Relaxed point defects in Li2Ga2SiTe2S4 (I-42d)

Each is one defect in a periodic cell, named by the atoms that it adds and removes. Nearby atoms may have rearranged, and its site needn't be the most stable one. Unless it was free, the lattice is the bulk crystal's, which may come from another functional.

One Si vacancy (Ga16Li16S32Si7Te16, charge -4), loosely relaxed in r2SCAN:
87
Lattice="0 -12.0077 0 12.0077 0 0 -3.0019 3.0019 14.7176" pbc="T T T"
Si 0.012 -6.009 0.029
S 1.897 -10.515 0.918
S 10.114 -1.467 0.922
S 7.43 -10.836 1.034
S 4.547 -7.245 0.964
S 7.478 -4.791 0.953
S 4.569 -1.159 1.043
Li 11.689 -9.725 1.108
S 10.571 -7.192 1.06
S 1.466 -4.834 1.062
Li 0.301 -2.308 1.112
Li 5.96 -9.069 1.919
Li 6.058 -2.941 1.862
Ga 9.059 -5.941 2.244
Ga 8.933 -0.216 2.219
Ga 3.064 0.238 2.224
Ga 2.965 -6.093 2.257
Te 10.499 -10.623 3.631
Te 10.552 -4.38 3.627
Te 1.491 -1.389 3.594
Te 1.463 -7.634 3.652
Te 7.523 -7.458 3.696
Te 4.509 -4.535 3.661
Te 4.676 -10.568 3.91
Te 7.326 -1.448 3.889
Ga 2.935 -2.976 4.992
Ga 3.054 -9.002 5.12
Ga 9.069 -9.032 5.054
Ga 8.956 -3.011 5.08
Li -0.018 -6.016 5.382
Li 0.001 -0.016 5.548
Li 6.006 -5.993 5.586
Li 6.034 -0.012 5.949
S 1.465 -4.235 6.293
S 1.53 -10.215 6.428
S 10.574 -7.818 6.364
S 4.405 -1.836 6.408
S 10.475 -1.847 6.448
S 7.561 -10.137 6.471
S 4.528 -7.769 6.466
S 7.477 -4.194 6.481
Si 0.008 -3.061 7.316
Si 0.026 -9.026 7.362
Si 6.048 -8.946 7.402
Si 5.918 -3 7.355
S 1.214 -1.546 8.224
S 7.102 -1.435 8.227
S 7.242 -7.459 8.339
S -1.152 -4.578 8.27
S 4.744 -4.508 8.296
S -1.195 1.489 8.276
S 1.197 -7.555 8.377
S 4.853 1.553 8.352
Li 8.996 -2.992 8.735
Li 3.005 -2.974 9.149
Li 9.01 -9.029 9.213
Li 3.013 -9.011 9.261
Ga 6.001 -5.958 9.647
Ga 0.008 -0.052 9.588
Ga -0.031 -6.067 9.693
Ga 6.039 0.056 9.708
Te 7.574 -4.306 10.806
Te -1.569 -1.67 10.79
Te 1.543 -4.508 11.033
Te 1.422 1.529 11.031
Te 4.593 -7.562 11.059
Te -1.607 -7.504 11.123
Te 4.471 -1.496 11.052
Te 7.623 1.491 11.126
Ga 3.065 -6.058 12.47
Ga 8.788 -5.918 12.495
Ga 9.243 -0.086 12.505
Ga 2.926 0.038 12.48
Li 6.082 -3.061 12.835
Li -0.063 -2.953 12.802
Li -0.65 -8.724 13.6
Li 6.686 2.734 13.605
S 1.814 -7.555 13.672
S 4.233 -4.482 13.748
S -1.823 -4.43 13.684
S 7.848 -1.573 13.7
S 4.174 1.534 13.688
S 7.471 -7.055 13.767
S 1.772 -1.542 13.763
S -1.479 1.075 13.783
Si 2.996 -9.005 14.702
Si 3.005 -3.016 14.713

One Si vacancy (Ga16Li16S32Si7Te16, charge -3, atomic moments summing to 0.6 μB), loosely relaxed in r2SCAN:
87
Lattice="0 -12.0077 0 12.0077 0 0 -3.0019 3.0019 14.7176" pbc="T T T"
Si 0.01 -6.006 0.018
S 1.822 -10.63 0.826
S 10.192 -1.342 0.812
S 7.479 -4.793 0.949
S 7.437 -10.827 1.013
S 4.541 -7.241 0.96
S 10.546 -7.188 1.018
S 1.474 -4.833 1.036
S 4.556 -1.171 1.025
Li 0.24 -2.506 1.242
Li -0.254 -9.519 1.26
Li 6.034 -2.961 1.828
Li 5.986 -9.045 1.891
Ga 9.049 -5.946 2.242
Ga 8.963 -0.176 2.186
Ga 3.037 0.198 2.2
Ga 2.973 -6.082 2.253
Te 10.515 -10.623 3.634
Te 1.456 -7.649 3.607
Te 10.564 -4.367 3.591
Te 1.471 -1.39 3.608
Te 7.524 -7.463 3.694
Te 4.506 -4.527 3.664
Te 4.649 -10.552 3.841
Te 7.364 -1.463 3.816
Ga 2.934 -2.972 5.001
Ga 3.042 -9.005 5.108
Ga 9.07 -9.036 5.052
Ga 8.968 -3.013 5.078
Li -0.01 -6.017 5.367
Li 6.007 -5.993 5.578
Li -0.004 -0.015 5.601
Li 6.038 -0.015 5.88
S 1.46 -4.227 6.302
S 1.537 -10.213 6.429
S 4.521 -7.775 6.444
S 10.574 -7.82 6.362
S 4.429 -1.837 6.395
S 7.551 -10.142 6.454
S 7.486 -4.195 6.469
S 10.469 -1.849 6.455
Si 0.002 -3.056 7.33
Si 0.032 -9.022 7.361
Si 6.037 -8.951 7.39
Si 5.933 -3.004 7.356
S 1.209 -1.539 8.239
S 7.117 -1.449 8.244
S 7.231 -7.461 8.329
S -1.16 -4.562 8.299
S 4.758 -4.507 8.309
S -1.188 1.485 8.268
S 4.85 1.548 8.346
S 1.199 -7.552 8.38
Li 8.995 -2.994 8.809
Li 9.008 -9.028 9.165
Li 3.005 -2.977 9.152
Li 3.015 -9.016 9.27
Ga 0.008 -0.041 9.597
Ga -0.03 -6.066 9.693
Ga 6.001 -5.972 9.652
Ga 6.042 0.055 9.699
Te 7.558 -4.353 10.89
Te -1.56 -1.631 10.864
Te 1.541 -4.508 11.031
Te 4.476 -1.493 11.047
Te 4.613 -7.574 11.1
Te -1.605 -7.522 11.113
Te 1.408 1.538 11.066
Te 7.617 1.511 11.113
Ga 3.06 -6.051 12.47
Ga 8.831 -5.96 12.532
Ga 2.935 0.033 12.479
Ga 9.203 -0.045 12.533
Li -0.041 -2.977 12.824
Li 6.057 -3.031 12.868
Li 6.476 -9.23 13.464
Li -0.489 -8.766 13.479
S 1.815 -7.542 13.694
S -1.813 -4.438 13.701
S 7.839 -1.559 13.712
S 4.174 1.521 13.717
S 4.228 -4.485 13.751
S 1.776 -1.54 13.76
S 7.623 -7.166 13.89
S -1.608 1.164 13.891
Si 3.004 -3.016 14.712
Si 2.992 3.001 14.709

One interstitial S atom (Ga16Li16S33Si8Te16, charge -2), loosely relaxed in r2SCAN:
89
Lattice="0 -12.0077 0 12.0077 0 0 -3.0019 3.0019 14.7176" pbc="T T T"
Si 0.101 -5.933 0.02
S 1.995 -10.629 0.837
S 7.403 -10.834 0.926
S 4.443 -7.276 0.949
S 10.534 -7.153 0.854
S 7.412 -4.948 0.878
S 4.653 -1.27 0.959
S 1.462 -4.752 1.114
S 11.311 -0.844 1.125
Li 10.774 -3.097 1.275
S 8.578 -2.172 1.338
Li -0.155 -9.311 1.438
Li 5.931 -9.073 1.839
Li 6.364 -2.83 2.008
Ga 8.956 -6.05 2.227
Ga 3 -6.015 2.289
Ga 3.161 -0.021 2.251
Ga 8.471 -0.279 2.444
Te 10.34 -10.711 3.514
Te 1.546 -1.58 3.543
Te 1.452 -7.636 3.58
Te 7.434 -7.542 3.675
Te 4.602 -4.546 3.717
Te 10.399 -4.481 3.693
Te 4.643 -10.597 3.837
Te 7.051 -1.295 4.349
Ga 9.012 -9.102 5.014
Ga 3.004 -9.06 5.065
Ga 3.027 -2.982 5.069
Ga 8.838 -2.958 5.128
Li 0.004 -0.069 5.324
Li 0.008 -6.044 5.391
Li 6.015 -6.025 5.683
S 10.537 -7.845 6.245
S 1.46 -10.279 6.316
S 1.451 -4.236 6.27
S 10.495 -1.805 6.32
Li 5.879 0.048 6.391
S 7.549 -10.145 6.521
S 4.466 -7.84 6.461
S 7.485 -4.208 6.593
S 4.33 -1.883 6.673
Si -0.013 -9.041 7.24
Si -0.023 -3.029 7.224
Si 6.028 -8.957 7.408
Si 5.942 -3.027 7.489
S 1.204 -7.55 8.178
S -1.218 -4.509 8.193
S 1.162 -1.546 8.193
S -1.252 1.515 8.201
S 7.206 -7.433 8.317
S 4.773 -4.545 8.414
S 7.141 -1.474 8.385
S 4.872 1.507 8.375
Li 8.921 -3.095 9.007
Li 3.077 -2.867 9.017
Li 8.9 -9.085 9.065
Li 3.106 -8.883 9.057
Ga 0.027 -5.995 9.441
Ga -0.051 -0.027 9.44
Ga 6.009 -5.99 9.71
Ga 6.041 0.034 9.802
Te -1.53 -7.451 10.843
Te 1.575 1.42 10.761
Te 1.569 -4.503 10.861
Te -1.554 -1.532 10.882
Te 4.617 -7.611 11.075
Te 7.504 -4.389 11.097
Te 4.54 -1.589 11.118
Te 7.501 1.636 11.202
Ga 2.999 -6.09 12.342
Li 0.189 -8.906 12.403
Ga 9.105 -5.908 12.413
Ga 2.909 -0.073 12.414
Ga 9.198 0.125 12.422
Li 0.034 -3.002 12.645
Li 6.027 -2.987 13.226
S 4.026 1.756 13.256
S -1.383 1.619 13.461
S 1.729 -7.487 13.658
S 4.131 -4.565 13.671
S -1.702 -4.374 13.706
S 1.721 -1.582 13.72
S 8.148 -7.468 13.775
S 7.957 -1.384 13.763
Li 6.311 2.32 14.274
Si 2.947 -8.996 14.591
Si -2.428 -8.887 14.596
Si 2.912 -3.121 14.659

One interstitial S atom (Ga16Li16S33Si8Te16, charge -1, atomic moments summing to 0.6 μB), relaxed in r2SCAN:
89
Lattice="0 -12.0077 0 12.0077 0 0 -3.0019 3.0019 14.7176" pbc="T T T"
Si 0.072 -5.898 0.02
S 10.801 -0.9 0.692
S 7.503 -10.86 0.863
S 1.786 -10.718 0.909
S 4.421 -7.259 0.94
S 10.521 -7.132 0.855
S 7.41 -4.948 0.905
S 4.621 -1.276 0.982
S 1.438 -4.721 1.118
Li -0.088 -9.146 1.522
Li 10.907 -3.129 1.472
Li 5.958 -9.083 1.671
S 8.447 -2.293 1.8
Li 6.166 -2.93 2
Ga 8.864 -0.16 2.217
Ga 8.959 -6.056 2.258
Ga 2.98 -5.999 2.279
Ga 3.099 -0.054 2.263
Te 1.465 -1.589 3.541
Te 10.491 -10.639 3.572
Te 1.441 -7.597 3.607
Te 7.431 -7.614 3.628
Te 4.577 -4.556 3.729
Te 4.625 -10.585 3.754
Te 10.431 -4.581 3.804
Te 7.25 -1.282 4.248
Ga 9.014 -9.102 5.031
Ga 3.013 -9.05 5.05
Ga 2.974 -3.019 5.059
Ga 8.903 -2.996 5.199
Li 0.037 -0.09 5.424
Li 0.038 -6.095 5.535
Li 6.053 -6.069 5.624
Li 5.683 0.137 6.173
S 1.492 -10.275 6.326
S 10.519 -7.874 6.31
S 1.472 -4.247 6.337
S 4.489 -7.843 6.426
S 10.521 -1.819 6.403
S 7.532 -10.19 6.473
S 7.488 -4.246 6.576
S 4.362 -1.9 6.568
Si 0.007 -9.063 7.269
Si 0.007 -3.035 7.304
Si 6.031 -8.98 7.381
Si 5.946 -3.05 7.445
S 1.222 -7.551 8.18
S -1.209 1.487 8.242
S 7.208 -7.465 8.309
S -1.189 -4.521 8.256
S 1.202 -1.551 8.266
S 7.146 -1.491 8.316
S 4.847 1.487 8.317
S 4.772 -4.557 8.396
Li 8.973 -9.045 9.032
Li 8.955 -3.045 8.996
Li 3.103 -8.919 9.07
Li 3.082 -2.914 9.059
Ga 0.061 -6.019 9.483
Ga -0.01 -0.028 9.519
Ga 6.024 -6 9.699
Ga 6.031 0.006 9.715
Te -1.503 -7.458 10.889
Te 1.589 -4.529 10.916
Te -1.552 -1.521 10.928
Te 1.587 1.464 10.856
Te 7.511 -4.356 11.049
Te 4.628 -7.624 11.111
Te 4.558 -1.598 11.091
Te 7.532 1.61 11.082
Ga 3.008 -6.108 12.398
Ga 9.149 -5.821 12.367
Ga 2.965 -0.076 12.413
Ga 9.132 0.114 12.441
Li 0.142 -8.932 12.541
Li 0.05 -2.984 12.667
Li 6.032 -3.006 13.216
Li 6.249 -9.03 13.443
S -1.511 1.629 13.541
S 4.155 1.567 13.499
S 1.777 -7.553 13.725
S 8.093 -7.312 13.725
S 4.14 -4.592 13.734
S -1.702 -4.326 13.719
S 1.75 -1.576 13.709
S 7.897 -1.354 13.803
Si -2.642 -8.86 14.545
Si 3.003 2.94 14.638
Si 2.912 -3.114 14.668

One interstitial Te atom (Ga16Li16S32Si8Te17, charge -2), loosely relaxed in r2SCAN:
89
Lattice="0 -12.0077 0 12.0077 0 0 -3.0019 3.0019 14.7176" pbc="T T T"
Si 0.096 -11.902 0.026
S 7.006 -5.048 0.641
S 7.531 -10.894 0.734
S 4.174 -7.324 0.851
S 1.631 -10.755 0.967
S 10.522 -7.08 0.956
S 1.405 -4.711 1.039
S 4.542 -1.281 1.018
S 10.625 -1.05 1.012
Li 6.205 -8.793 1.442
Li 0.067 -8.912 1.636
Li 6.178 -3.012 1.85
Li -0.277 -3.187 2.224
Ga 2.932 -5.987 2.259
Te 8.85 -3.449 2.31
Ga 3.09 -0.004 2.3
Ga 8.976 0.106 2.331
Ga 9.592 -5.872 2.735
Te 10.615 -10.327 3.59
Te 7.601 -7.355 3.601
Te 4.688 -10.481 3.654
Te 1.462 -7.518 3.748
Te 4.565 -4.519 3.66
Te 1.506 -1.494 3.71
Te 7.455 -0.956 4.094
Te -0.811 -4.929 4.492
Ga 9.195 -3.055 4.855
Ga 3.069 -9.042 5.021
Ga 9.031 -8.912 5.063
Ga 3.061 -3.007 5.115
Li -0.015 0.068 5.482
Li 6.103 -5.965 5.616
Li 5.855 0.262 5.971
Li 0.604 -6.306 6.173
S 7.594 -4.097 6.32
S 10.618 -1.79 6.312
S 1.544 -10.235 6.396
S 4.524 -7.791 6.39
S 4.536 -1.781 6.42
S 7.589 -10.08 6.486
S 10.533 -7.836 6.483
S 1.739 -4.12 6.679
Si -0.002 -9.091 7.333
Si 6.088 -2.96 7.3
Si 6.044 -8.921 7.367
Si 0.05 -2.956 7.364
S 4.907 -4.497 8.233
S 4.875 1.494 8.242
S 1.176 -7.574 8.311
S 7.21 -7.411 8.321
S -1.19 -4.449 8.286
S 7.215 -1.448 8.316
S -1.21 1.44 8.262
S 1.2 -1.477 8.386
Li 8.955 -9.053 8.897
Li 3.042 -3.033 8.875
Li 3.038 -9.067 8.999
Li 8.884 -3.101 9.03
Ga -0.062 -6.018 9.548
Ga -0.049 -0.014 9.613
Ga 6.003 -5.961 9.661
Ga 5.988 -0.013 9.691
Te -1.627 -7.499 10.945
Te 1.564 -4.578 10.864
Te -1.708 -1.476 10.908
Te 4.535 -7.654 10.974
Te 4.473 -1.623 11.026
Te 1.508 1.518 10.954
Te 7.369 -4.363 11.138
Te 7.442 1.632 11.063
Ga 2.903 -6.217 12.336
Ga 8.966 -5.898 12.426
Li -0.195 -3.144 12.416
Ga 2.851 -0.16 12.403
Ga 8.963 0.1 12.467
Li -0.068 -9.029 12.699
Li 5.958 -8.965 13.256
S 1.392 -1.673 13.382
S 1.716 -7.692 13.67
S 3.877 -4.69 13.698
S -1.814 -4.401 13.711
Li 5.672 -2.898 13.673
S 7.789 -1.448 13.713
S 4.096 1.343 13.693
S -1.776 1.589 13.723
S 7.883 -7.396 13.815
Si 2.551 -3.132 14.455
Si 9.007 -2.898 14.7
Si 2.962 2.873 14.655

One interstitial Te atom (Ga16Li16S32Si8Te17, charge -1, atomic moments summing to 0.6 μB), loosely relaxed in r2SCAN:
89
Lattice="0 -12.0077 0 12.0077 0 0 -3.0019 3.0019 14.7176" pbc="T T T"
Si 0.063 -11.923 0.001
S 7.525 -10.844 0.73
S 7.126 -4.985 0.739
S 4.266 -7.293 0.879
S 10.538 -7.147 0.883
S 1.509 -4.753 0.907
S 1.582 -10.769 0.964
S 4.528 -1.254 0.976
S 10.58 -1.092 0.964
Li 6.255 -8.752 1.43
Li 0.032 -8.957 1.673
Li 6.217 -2.962 1.839
Li -0.083 -3.095 1.957
Ga 2.95 -5.996 2.244
Ga 8.97 0.092 2.245
Ga 3.088 0.016 2.276
Te 9.121 -3.592 2.644
Ga 9.727 -6.094 2.774
Te 4.657 -10.433 3.633
Te 10.58 -10.434 3.625
Te 7.641 -7.378 3.637
Te 4.56 -4.505 3.655
Te 1.512 -1.469 3.692
Te 1.487 -7.528 3.756
Te 7.246 -0.959 3.906
Te -0.448 -4.958 4.132
Ga 8.82 -2.737 5.015
Ga 3.067 -9.042 5.059
Ga 9.021 -8.977 5.087
Ga 3.036 -3.012 5.101
Li 0.023 0.026 5.55
Li 6.055 -5.969 5.586
Li 5.76 0.274 5.937
Li 0.498 -6.264 6.245
S 10.58 -1.836 6.252
S 1.543 -10.234 6.427
S 4.541 -7.801 6.398
S 10.538 -7.835 6.428
S 7.531 -4.098 6.368
S 4.505 -1.787 6.43
S 7.567 -10.14 6.477
S 1.708 -4.143 6.655
Si -0.011 -9.076 7.338
Si -0.002 -3.014 7.328
Si 6.047 -8.948 7.377
Si 6.017 -2.968 7.365
S -1.23 -4.515 8.232
S -1.238 1.454 8.249
S 1.165 -7.563 8.323
S 7.219 -7.442 8.326
S 4.848 -4.516 8.264
S 1.131 -1.49 8.312
S 7.198 -1.483 8.345
S 4.862 1.486 8.259
Li 2.99 -3.011 8.91
Li 3.015 -9.074 8.998
Li 8.943 -9.073 9.022
Li 8.887 -3.125 9.111
Ga -0.068 -6.016 9.575
Ga -0.066 -0.009 9.594
Ga 5.994 -5.984 9.661
Ga 5.981 -0.016 9.693
Te 1.522 -4.528 10.883
Te -1.673 -1.495 10.926
Te 1.485 1.527 10.941
Te 4.486 -7.626 10.98
Te -1.611 -7.521 10.958
Te 4.457 -1.606 11.035
Te 7.365 -4.389 11.141
Te 7.434 1.614 11.078
Ga 2.909 -6.132 12.357
Ga 8.961 -5.933 12.421
Ga 2.864 -0.103 12.407
Li -0.145 -3.09 12.535
Ga 8.967 0.075 12.466
Li -0.053 -9.025 12.753
Li 5.93 -8.941 13.146
S 1.473 -1.607 13.473
Li 5.694 -2.819 13.601
S 1.72 -7.625 13.678
S 3.94 -4.612 13.713
S -1.794 -4.451 13.684
S 7.806 -1.457 13.748
S 4.111 1.388 13.711
S -1.787 1.563 13.737
S 7.848 -7.425 13.795
Si 2.649 -3.053 14.531
Si 2.954 2.924 14.643
Si -2.962 -2.943 14.666

One interstitial Te atom (Ga16Li16S32Si8Te17, charge -3, atomic moments summing to 0.6 μB), loosely relaxed in r2SCAN:
89
Lattice="0 -12.0077 0 12.0077 0 0 -3.0019 3.0019 14.7176" pbc="T T T"
S 7.562 -10.944 0.74
S 4.048 -7.388 0.883
S 10.516 -7.067 0.91
S 6.806 -5.098 0.889
S 1.71 -10.705 0.958
S 1.386 -4.705 0.997
S 4.56 -1.309 1.001
S 10.751 -0.995 0.989
Li 6.181 -8.829 1.488
Li 0.007 -8.943 1.695
Te 9.048 -3.405 1.901
Li 6.248 -2.948 2.027
Li -0.203 -3.135 2.196
Ga 2.845 -5.995 2.28
Ga 3.151 0.007 2.293
Ga 8.945 -0.045 2.339
Ga 9.587 -5.789 2.676
Te 10.552 -10.421 3.616
Te 7.627 -7.317 3.591
Te 4.782 -10.538 3.682
Te 4.502 -4.536 3.674
Te 1.522 -1.446 3.708
Te 1.365 -7.487 3.807
Te 7.31 -1.082 4.058
Te -0.797 -4.88 4.425
Ga 9.167 -3.033 4.672
Ga 3.073 -9.055 4.938
Ga 9.025 -8.91 5.045
Ga 3.021 -3.01 5.12
Li -0.021 0.052 5.548
Li 6.092 -5.964 5.633
Li 5.937 0.146 6.077
Li 0.496 -6.24 6.224
S 1.541 -10.228 6.39
S 4.528 -7.814 6.377
S 7.537 -4.099 6.373
S 10.632 -1.787 6.372
S 7.594 -10.094 6.472
S 10.529 -7.833 6.467
S 4.482 -1.81 6.453
S 1.719 -4.118 6.679
Si 0.005 -9.083 7.316
Si 6.021 -3.01 7.329
Si 6.041 -8.939 7.35
Si 0.062 -2.926 7.378
S 1.188 -7.567 8.299
S 7.203 -7.436 8.321
S -1.15 -4.463 8.292
S 4.826 -4.523 8.295
S 7.146 -1.447 8.312
S -1.2 1.461 8.269
S 4.873 1.492 8.261
S 1.252 -1.479 8.416
Li 8.862 -3.131 8.783
Li 8.947 -9.063 8.935
Li 3.055 -9.043 8.964
Li 3.039 -3.031 8.951
Ga -0.036 -6.025 9.554
Ga -0.019 -0.003 9.594
Ga 6.006 -5.971 9.658
Ga 5.97 -0.017 9.718
Te -1.718 -1.458 10.827
Te -1.609 -7.502 10.936
Te 1.573 -4.586 10.899
Te 1.542 1.515 10.944
Te 4.558 -7.645 11.018
Te 7.414 -4.349 11.048
Te 4.49 -1.636 11.091
Te 7.44 1.642 11.067
Ga 2.939 -6.192 12.385
Ga 8.981 -5.866 12.379
Li -0.217 -3.104 12.355
Ga 2.833 -0.181 12.423
Ga 9.021 0.128 12.428
Li -0.009 -8.998 12.65
Li 6.006 -8.952 13.301
S 1.365 -1.691 13.402
S 7.827 -1.489 13.564
S 1.744 -7.688 13.69
S -1.794 -4.387 13.664
S 4.105 1.339 13.656
S -1.702 1.625 13.669
S 7.942 -7.364 13.791
S 3.849 -4.65 13.791
Li 5.605 -2.766 13.993
Si 2.442 -3.161 14.556
Si 9.006 -2.896 14.638
Si 2.983 2.85 14.649
Si -2.811 -8.847 14.709

One interstitial Li atom (Ga16Li17S32Si8Te16, charge +1), relaxed in r2SCAN:
89
Lattice="0 -12.0077 0 12.0077 0 0 -3.0019 3.0019 14.7176" pbc="T T T"
Si 6.05 -11.988 0.042
Si 6.007 -5.963 0.006
Si 11.96 -6.024 0.042
Si 12.005 -0.041 0.005
Li 9.003 -3.009 0.058
S 1.495 -10.852 0.945
S 4.504 -7.157 0.942
S 1.465 -4.811 0.945
S 4.532 -1.189 0.94
S 7.553 -10.815 0.988
S 10.464 -7.201 0.991
S 7.484 -4.786 1.07
S 10.536 -1.224 1.07
Li -0.002 -9.022 1.744
Li 6.014 -8.983 1.719
Li 0.133 -2.964 1.889
Li 5.865 -3.045 1.854
Ga 2.973 -6.003 2.286
Ga 3.028 0.008 2.284
Ga 9.015 -6.025 2.372
Ga 9.008 0.019 2.366
Te 4.557 -10.461 3.665
Te 10.575 -10.495 3.734
Te 1.431 -7.521 3.683
Te 7.439 -7.522 3.727
Te 4.515 -4.534 3.744
Te 10.575 -4.486 3.717
Te 7.446 -1.531 3.693
Te 1.492 -1.452 3.753
Ga 2.992 -9 5.117
Ga 8.999 -9.011 5.146
Ga 9.01 -3.003 5.143
Ga 3.005 -2.995 5.156
Li 5.98 0.008 5.568
Li 0.02 -6.015 5.662
Li 6.01 -6.019 5.687
Li -0.012 0.017 5.714
S 7.496 -10.229 6.426
S 4.489 -7.823 6.442
S 7.52 -4.203 6.445
S 4.519 -1.799 6.438
S 1.509 -10.184 6.459
S 10.488 -7.805 6.455
S 1.509 -4.19 6.463
S 10.492 -1.808 6.463
Si -0.006 -8.993 7.394
Si 5.996 -9.029 7.369
Si -0.002 -3.001 7.4
Si 6.016 -3 7.38
S 1.186 -7.483 8.328
S 7.2 -7.524 8.296
S -1.191 -4.512 8.334
S 4.811 -4.507 8.299
S 1.196 -1.486 8.321
S 7.214 -1.508 8.331
S -1.2 1.498 8.321
S 4.799 1.487 8.321
Li 2.976 -9.019 9.069
Li 9.033 -8.974 9.137
Li 2.973 -3.04 9.102
Li 9.036 -2.988 9.09
Ga 6.008 -6.015 9.592
Ga 0 0.006 9.642
Ga 6.003 -0.009 9.612
Ga -0.001 -6 9.669
Te 4.458 -7.511 11
Te 7.553 -4.513 11
Te 4.493 -1.546 11.032
Te 7.504 1.535 11.038
Te -1.468 -7.572 11.1
Te 1.478 -4.428 11.091
Te -1.477 -1.569 11.058
Te 1.49 1.575 11.057
Ga 2.989 0.011 12.419
Ga 9.018 -0.016 12.422
Ga 3.013 -5.961 12.472
Ga 8.997 -6.049 12.482
Li 5.981 -8.91 12.822
Li 6.025 -3.102 12.805
Li 0.024 -9.021 13.092
Li -0.01 -2.996 13.085
S 7.765 -1.536 13.715
S 4.238 1.532 13.715
S 7.785 -7.552 13.803
S 1.863 -7.488 13.809
S -1.858 -4.517 13.812
S 4.221 -4.458 13.8
S 1.826 -1.437 13.812
S -1.825 1.442 13.803

One interstitial Ga atom (Ga17Li16S32Si8Te16, charge +3), loosely relaxed in r2SCAN:
89
Lattice="0 -12.0077 0 12.0077 0 0 -3.0019 3.0019 14.7176" pbc="T T T"
Si 5.933 -5.957 0.132
Li 6.203 -2.845 0.606
S 1.515 -10.824 0.928
S 7.544 -10.726 0.859
S 4.43 -7.224 0.928
S 1.501 -4.81 0.88
S 10.507 -1.229 0.853
S 10.476 -7.191 0.972
S 4.596 -1.122 0.953
S 7.332 -4.794 1.485
Li 0.045 -2.977 1.626
Li -0.091 -9.095 1.656
Li 6.061 -8.948 1.75
Ga 9.064 0.069 2.034
Ga 2.807 -6.164 2.15
Ga 3.036 0.043 2.249
Ga 9.181 -6.103 2.51
Ga 6.445 -3.796 3.56
Te 1.474 -1.517 3.604
Te 10.514 -10.623 3.697
Te 4.556 -10.448 3.659
Te 1.353 -7.57 3.723
Te 10.742 -4.459 3.716
Te 7.55 -1.39 3.711
Te 7.484 -7.546 3.791
Te 4.182 -4.933 4.053
Ga 2.963 -9.052 5.121
Ga 9.258 -2.885 5.066
Ga 8.997 -9.117 5.154
Ga 2.869 -2.949 5.173
Li 0.085 -0.04 5.621
Li 5.799 0.127 5.727
Li 0.033 -6.05 5.857
S 7.379 -4.143 5.869
Li 6.193 -6.292 6.245
S 10.472 -7.876 6.416
S 4.481 -1.817 6.353
S 7.514 -10.31 6.459
S 1.495 -10.227 6.46
S 4.448 -7.937 6.526
S 1.494 -4.166 6.539
S 10.514 -1.724 6.527
Si 5.982 -3.034 7.235
Si 5.997 -9.132 7.4
Si -0.02 -9.024 7.394
Si -0.014 -2.968 7.472
S 4.902 -4.622 8.136
S 7.254 -1.644 8.193
S 7.191 -7.567 8.286
S 1.157 -7.457 8.267
S 4.827 1.351 8.312
S -1.199 1.485 8.348
S -1.221 -4.486 8.361
S 1.201 -1.474 8.371
Li 3.035 -8.968 8.94
Li 2.978 -3.133 8.967
Li 9.047 -9.006 9.118
Li 9.09 -2.946 9.279
Ga 6.05 -6.036 9.639
Ga 6.061 -0.139 9.596
Ga 0.005 -5.993 9.684
Ga 0.017 0.036 9.686
Te 4.475 -7.487 11.04
Te 7.544 -4.467 11.015
Te 4.498 -1.654 10.976
Te 7.537 1.473 10.965
Te 1.553 1.623 11.007
Te -1.486 -7.575 11.058
Te 1.514 -4.384 11.06
Te -1.425 -1.542 11.13
Ga 3.07 0.031 12.294
Ga 9.018 -6.025 12.447
Ga 3.04 -5.884 12.483
Ga 9.008 -0.015 12.46
Li 6.078 -8.982 12.811
Li 6.045 -3.028 12.858
Li 0.034 -8.992 12.978
Li 0.021 -2.986 13.083
S 4.234 1.578 13.669
S 7.821 -7.504 13.776
S 1.822 -7.407 13.761
S -1.844 -4.51 13.785
S 7.762 -1.491 13.781
S 1.898 -1.386 13.848
S -1.782 1.472 13.769
S 4.228 -4.364 13.937
Si 3.026 -8.913 14.647
Si 8.962 -3 14.692
Si -2.972 2.988 14.674
